Relaxed structures: Ti4RhAg

Films of Ti4RhAg with (110) faces were cut to different thicknesses. Each has the bulk's composition, and bare surfaces. The in-plane lattice was held at the bulk's, and all atoms relaxed.

Ti4RhAg (P4/mmm), relaxed in PBEsol:
{"group": "P4/mmm", "cell": {"a": 2.999, "c": 10.564}, "sites": [["Ag", "1d", 0.5, 0.5, 0.5], ["Rh", "1a", 0, 0, 0], ["Ti", "2g", 0, 0, 0.3185], ["Ti", "2h", 0.5, 0.5, 0.1508]]}

Ti4RhAg (P4/mmm), relaxed in r2SCAN+rVV10:
{"group": "P4/mmm", "cell": {"a": 3.012, "c": 10.63}, "sites": [["Ag", "1d", 0.5, 0.5, 0.5], ["Rh", "1a", 0, 0, 0], ["Ti", "2g", 0, 0, 0.3186], ["Ti", "2h", 0.5, 0.5, 0.1505]]}

The (110) surface of Ti4RhAg (P4/mmm), 4.2 Å film, relaxed in r2SCAN:
12
Lattice="10.6862 0 0 0 4.2704 0 0 0 15.1203" pbc="T T F"
Ti 1.501 0 6.534
Ti 9.186 0 6.534
Ag 5.343 0 6.566
Rh 0 2.135 6.57
Ti 3.37 2.135 6.692
Ti 7.316 2.135 6.692
Ti 3.37 0 8.428
Ti 7.316 0 8.428
Rh 0 0 8.55
Ti 1.501 2.135 8.586
Ag 5.343 2.135 8.555
Ti 9.186 2.135 8.586

The (110) surface of Ti4RhAg (P4/mmm), 4.2 Å film, relaxed in PBEsol:
12
Lattice="10.5638 0 0 0 4.2406 0 0 0 15.1203" pbc="T T F"
Ti 1.5 0 6.523
Ti 9.064 0 6.523
Ag 5.282 0 6.554
Rh 0 2.12 6.593
Ti 3.332 2.12 6.701
Ti 7.232 2.12 6.701
Ti 3.332 0 8.419
Ti 7.232 0 8.419
Rh 0 0 8.527
Ti 1.5 2.12 8.597
Ag 5.282 2.12 8.566
Ti 9.064 2.12 8.597

The (110) surface of Ti4RhAg (P4/mmm), 4.2 Å film, relaxed in r2SCAN+rVV10:
12
Lattice="10.6297 0 0 0 4.26 0 0 0 15.1203" pbc="T T F"
Ti 1.498 0 6.526
Ti 9.132 0 6.526
Ag 5.315 0 6.564
Rh 0 2.13 6.578
Ti 3.358 2.13 6.687
Ti 7.272 2.13 6.687
Ti 3.358 0 8.434
Ti 7.272 0 8.434
Rh 0 0 8.542
Ti 1.498 2.13 8.595
Ag 5.315 2.13 8.556
Ti 9.132 2.13 8.595

The (110) surface of Ti4RhAg (P4/mmm), 6.4 Å film, relaxed in r2SCAN:
18
Lattice="10.6862 0 0 0 4.2704 0 0 0 17.2406" pbc="T T F"
Ti 1.455 0 6.443
Ti 9.231 0 6.443
Ag 5.343 0 6.644
Rh 0 2.135 6.571
Ti 3.403 2.135 6.659
Ti 7.283 2.135 6.659
Rh 0 0 8.62
Ti 3.296 0 8.62
Ti 7.39 0 8.62
Ti 1.554 2.135 8.62
Ag 5.343 2.135 8.62
Ti 9.133 2.135 8.62
Ag 5.343 0 10.597
Ti 3.403 2.135 10.582
Ti 7.283 2.135 10.582
Rh 0 2.135 10.67
Ti 1.455 0 10.797
Ti 9.231 0 10.797

The (110) surface of Ti4RhAg (P4/mmm), 6.4 Å film, relaxed in PBEsol:
18
Lattice="10.5638 0 0 0 4.2406 0 0 0 17.2406" pbc="T T F"
Ti 1.46 0 6.468
Ti 9.103 0 6.468
Rh 0 2.12 6.58
Ag 5.282 0 6.651
Ti 3.358 2.12 6.658
Ti 7.206 2.12 6.658
Rh 0 0 8.62
Ti 3.277 0 8.62
Ti 7.287 0 8.62
Ti 1.546 2.12 8.62
Ag 5.282 2.12 8.62
Ti 9.017 2.12 8.62
Ag 5.282 0 10.589
Ti 3.358 2.12 10.582
Ti 7.206 2.12 10.582
Rh 0 2.12 10.661
Ti 1.46 0 10.773
Ti 9.103 0 10.773

The (110) surface of Ti4RhAg (P4/mmm), 6.4 Å film, relaxed in r2SCAN+rVV10:
18
Lattice="10.6297 0 0 0 4.26 0 0 0 17.2406" pbc="T T F"
Ti 1.454 0 6.441
Ti 9.175 0 6.441
Ag 5.315 0 6.648
Rh 0 2.13 6.576
Ti 3.391 2.13 6.65
Ti 7.238 2.13 6.65
Rh 0 0 8.62
Ti 3.284 0 8.62
Ti 7.345 0 8.62
Ti 1.551 2.13 8.62
Ag 5.315 2.13 8.62
Ti 9.078 2.13 8.62
Ag 5.315 0 10.592
Ti 3.391 2.13 10.591
Ti 7.238 2.13 10.591
Rh 0 2.13 10.664
Ti 1.454 0 10.8
Ti 9.175 0 10.8

The (110) surface of Ti4RhAg (P4/mmm), 8.5 Å film, relaxed in r2SCAN:
24
Lattice="10.6862 0 0 0 4.2704 0 0 0 19.3609" pbc="T T F"
Ti 1.462 0 6.48
Ti 9.224 0 6.48
Ag 5.343 0 6.613
Rh 0 2.135 6.577
Ti 3.439 2.135 6.628
Ti 7.247 2.135 6.628
Rh 0 0 8.605
Ti 3.345 0 8.575
Ti 7.341 0 8.575
Ti 1.599 2.135 8.587
Ti 9.087 2.135 8.587
Ag 5.343 2.135 8.654
Ag 5.343 0 10.707
Ti 1.599 0 10.774
Ti 9.087 0 10.774
Rh 0 2.135 10.756
Ti 3.345 2.135 10.786
Ti 7.341 2.135 10.786
Ti 3.439 0 12.733
Ti 7.247 0 12.733
Ag 5.343 2.135 12.748
Rh 0 0 12.784
Ti 1.462 2.135 12.881
Ti 9.224 2.135 12.881

The (110) surface of Ti4RhAg (P4/mmm), 8.5 Å film, relaxed in PBEsol:
24
Lattice="10.5638 0 0 0 4.2406 0 0 0 19.3609" pbc="T T F"
Ti 1.457 0 6.502
Ti 9.107 0 6.502
Ag 5.282 0 6.638
Rh 0 2.12 6.591
Ti 3.394 2.12 6.636
Ti 7.17 2.12 6.636
Rh 0 0 8.619
Ti 3.315 0 8.578
Ti 7.249 0 8.578
Ti 1.589 2.12 8.594
Ti 8.975 2.12 8.594
Ag 5.282 2.12 8.668
Ag 5.282 0 10.693
Rh 0 2.12 10.742
Ti 1.589 0 10.767
Ti 8.975 0 10.767
Ti 3.315 2.12 10.782
Ti 7.249 2.12 10.782
Ti 3.394 0 12.725
Ti 7.17 0 12.725
Ag 5.282 2.12 12.723
Rh 0 0 12.77
Ti 1.457 2.12 12.859
Ti 9.107 2.12 12.859

The (110) surface of Ti4RhAg (P4/mmm), 8.5 Å film, relaxed in r2SCAN+rVV10:
24
Lattice="10.6297 0 0 0 4.26 0 0 0 19.3609" pbc="T T F"
Ti 1.46 0 6.477
Ti 9.17 0 6.477
Ag 5.315 0 6.619
Rh 0 2.13 6.586
Ti 3.428 2.13 6.623
Ti 7.202 2.13 6.623
Rh 0 0 8.61
Ti 3.334 0 8.577
Ti 7.296 0 8.577
Ti 1.595 2.13 8.59
Ti 9.035 2.13 8.59
Ag 5.315 2.13 8.661
Ag 5.315 0 10.7
Ti 1.595 0 10.771
Ti 9.035 0 10.771
Rh 0 2.13 10.751
Ti 3.334 2.13 10.784
Ti 7.296 2.13 10.784
Ti 3.428 0 12.738
Ti 7.202 0 12.738
Ag 5.315 2.13 12.742
Rh 0 0 12.775
Ti 1.46 2.13 12.884
Ti 9.17 2.13 12.884
